Relaxed structures: P-3m1 Sc2C(01-11) on Fm-3m ZrN(100)

4 cells of Sc2C(01-11) on 8 of ZrN(100), with [1-213] along [011]; the film is strained by +0.9% and −1.2% in the plane and +0.3% along its normal. The learned potential PET-MAD placed the film on the substrate, for up to three pairs of terminations. DFT then relaxed up to 6 Å on each side of the interface, with the rest of the substrate held and the rest of the film rigid, and the same atoms of each slab alone.

The interface (20 C, 48 N, 40 Sc and 48 Zr atoms), relaxed in r2SCAN+rVV10:
156
Lattice="-6.4773 0 0 -3.2387 -12.9546 0 0 0 38.4" pbc="T T F"
N -6.473 -9.715 7.192
N -3.234 -9.715 7.192
N -6.473 -6.476 7.192
N -3.234 -6.476 7.192
N -6.473 -3.238 7.192
N -3.234 -3.238 7.192
N -6.473 0.001 7.192
N -3.234 0.001 7.192
Zr -8.095 -11.335 7.395
Zr -4.856 -11.335 7.395
Zr -8.095 -8.096 7.395
Zr -4.856 -8.096 7.395
Zr -4.856 -4.857 7.395
Zr -1.618 -4.857 7.395
Zr -4.856 -1.619 7.395
Zr -1.618 -1.619 7.395
N -8.095 -11.336 9.547
N -4.856 -11.336 9.547
N -8.095 -8.097 9.547
N -4.856 -8.097 9.547
N -4.856 -4.859 9.547
N -1.617 -4.859 9.547
N -4.856 -1.62 9.547
N -1.617 -1.62 9.547
Zr -6.478 -9.717 9.579
Zr -3.239 -9.717 9.579
Zr -6.478 -6.478 9.579
Zr -3.239 -6.478 9.579
Zr -6.478 -3.24 9.579
Zr -3.239 -3.24 9.579
Zr -3.239 -0.001 9.579
Zr -0.001 -0.001 9.579
Zr -8.097 -11.335 11.856
Zr -4.858 -11.335 11.856
N -6.477 -9.716 11.856
N -3.239 -9.716 11.856
Zr -8.097 -8.097 11.856
Zr -4.858 -8.097 11.856
N -6.477 -6.477 11.856
N -3.239 -6.477 11.856
Zr -4.858 -4.858 11.856
Zr -1.619 -4.858 11.856
N -6.477 -3.239 11.856
N -3.239 -3.239 11.856
Zr -4.858 -1.619 11.856
Zr -1.619 -1.619 11.856
N -3.239 0 11.856
N 0 0 11.856
N -8.097 -11.335 14.146
N -4.858 -11.335 14.146
Zr -6.477 -9.716 14.146
Zr -3.239 -9.716 14.146
N -8.097 -8.097 14.146
N -4.858 -8.097 14.146
Zr -6.477 -6.477 14.146
Zr -3.239 -6.477 14.146
N -4.858 -4.858 14.146
N -1.619 -4.858 14.146
Zr -6.477 -3.239 14.146
Zr -3.239 -3.239 14.146
N -4.858 -1.619 14.146
N -1.619 -1.619 14.146
Zr -3.239 0 14.146
Zr 0 0 14.146
N -3.232 -9.717 16.439
N -6.477 -6.483 16.428
N -3.227 -6.484 16.427
Zr -4.85 -4.858 16.438
Zr -1.618 -4.856 16.442
N -6.486 -3.236 16.44
N -3.239 -3.236 16.423
Zr -4.87 -1.619 16.45
N -3.251 0.001 16.437
N -0.011 0 16.445
Zr -8.1 -11.341 16.469
Zr -4.872 -11.331 16.476
N -6.481 -9.718 16.464
Zr -8.085 -8.107 16.459
Zr -4.85 -8.105 16.451
Zr -1.634 -1.612 16.455
Zr -6.405 -6.474 18.64
Zr -3.248 -9.727 18.681
N -8.059 -8.092 18.719
N -1.609 -4.849 18.705
Zr -6.466 -3.244 18.658
N -4.898 -1.627 18.741
N -1.653 -1.621 18.734
Zr -0.038 -0.007 18.687
N -8.118 -11.321 18.75
N -4.888 -11.35 18.782
Zr -6.445 -9.715 18.83
N -4.827 -8.11 18.765
Zr -3.228 -6.482 18.785
N -4.851 -4.867 18.75
Zr -3.276 -3.239 18.772
Zr -3.3 -0.001 18.803
Sc -7.935 -7.972 20.875
Sc -1.606 -4.796 20.886
Sc -4.988 -11.424 21.03
Sc -8.187 -11.32 20.999
C -3.095 -6.437 20.997
C -3.252 -3.238 21.037
Sc -1.766 -1.626 20.957
Sc -4.736 -4.916 21.115
Sc -4.912 -1.656 21.067
C -3.386 -0.009 21.093
Sc -4.63 -8.183 21.178
C -6.499 -9.714 21.324
Sc -2.768 -6.285 23.213
Sc -7.117 -12.759 23.339
Sc -8.155 -9.458 23.334
Sc -3.309 -3.073 23.286
C -9.085 -11.405 23.388
C -3.754 -8.215 23.454
C -4.555 -4.944 23.5
C -5.092 -1.688 23.47
Sc -6.323 -3.587 23.732
Sc -0.463 -0.377 23.691
Sc -4.708 -10.16 23.793
Sc -5.664 -6.87 23.826
Sc -9.079 -11.328 25.729
Sc -3.411 -8.089 25.729
Sc -4.221 -4.851 25.729
Sc -5.031 -1.612 25.729
C -4.487 -10.08 26.028
C -5.297 -6.841 26.028
C -6.107 -3.602 26.028
C -0.439 -0.364 26.028
Sc -5.565 -12.077 26.329
Sc -6.374 -8.838 26.329
Sc -7.184 -5.599 26.329
Sc -1.516 -2.361 26.329
Sc -4.291 -10.031 28.308
Sc -5.1 -6.792 28.308
Sc -5.91 -3.554 28.308
Sc -0.242 -0.315 28.308
C -5.365 -12.022 28.573
C -6.175 -8.783 28.573
C -6.985 -5.545 28.573
C -1.317 -2.306 28.573
Sc -7.274 -10.783 28.787
Sc -8.083 -7.545 28.787
Sc -2.416 -4.306 28.787
Sc -3.225 -1.067 28.787
Sc -5.283 -12.004 30.814
Sc -6.092 -8.765 30.814
Sc -6.902 -5.526 30.814
Sc -1.234 -2.288 30.814
C -7.186 -10.764 31.017
C -7.996 -7.525 31.017
C -2.328 -4.287 31.017
C -3.138 -1.048 31.017
Sc -8.125 -12.726 31.302
Sc -2.458 -9.488 31.302
Sc -3.267 -6.249 31.302
Sc -4.077 -3.01 31.302

The strained slab of P-3m1 Sc2C(01-11) alone (20 C and 40 Sc atoms), relaxed in r2SCAN+rVV10:
60
Lattice="-6.4773 0 0 -3.2387 -12.9546 0 0 0 24" pbc="T T F"
Sc -6.601 -10.725 6.743
Sc -7.41 -7.486 6.746
Sc -1.744 -4.247 6.742
Sc -2.553 -1.009 6.745
C -7.554 -12.685 7.009
C -8.364 -9.446 7.009
C -2.696 -6.207 7.009
C -3.506 -2.969 7.009
Sc -3.001 -11.444 7.194
Sc -3.81 -8.205 7.194
Sc -4.62 -4.967 7.195
Sc -5.429 -1.728 7.194
Sc -7.466 -12.656 9.228
Sc -8.276 -9.417 9.229
Sc -2.608 -6.178 9.228
Sc -3.418 -2.94 9.228
C -2.874 -11.405 9.441
C -3.683 -8.166 9.441
C -4.493 -4.928 9.441
C -5.303 -1.689 9.441
Sc -4.772 -10.158 9.72
Sc -5.581 -6.92 9.721
Sc -6.391 -3.681 9.72
Sc -0.723 -0.442 9.721
Sc -9.167 -11.352 11.7
Sc -3.499 -8.114 11.7
Sc -4.309 -4.875 11.7
Sc -5.119 -1.636 11.7
C -4.575 -10.104 11.999
C -5.385 -6.865 11.999
C -6.195 -3.627 11.999
C -0.527 -0.388 11.999
Sc -5.652 -12.101 12.299
Sc -6.462 -8.862 12.299
Sc -7.272 -5.624 12.299
Sc -1.604 -2.385 12.299
Sc -4.378 -10.055 14.279
Sc -5.188 -6.816 14.279
Sc -5.998 -3.578 14.279
Sc -0.33 -0.339 14.279
C -5.453 -12.046 14.544
C -6.263 -8.808 14.544
C -7.072 -5.569 14.544
C -1.405 -2.33 14.544
Sc -7.362 -10.807 14.758
Sc -8.171 -7.569 14.758
Sc -2.503 -4.33 14.758
Sc -3.313 -1.091 14.758
Sc -5.371 -12.028 16.784
Sc -6.18 -8.789 16.784
Sc -6.99 -5.551 16.784
Sc -1.322 -2.312 16.784
C -7.274 -10.788 16.988
C -8.084 -7.55 16.988
C -2.416 -4.311 16.988
C -3.226 -1.072 16.988
Sc -8.213 -12.751 17.273
Sc -2.546 -9.512 17.273
Sc -3.355 -6.273 17.273
Sc -4.165 -3.034 17.273
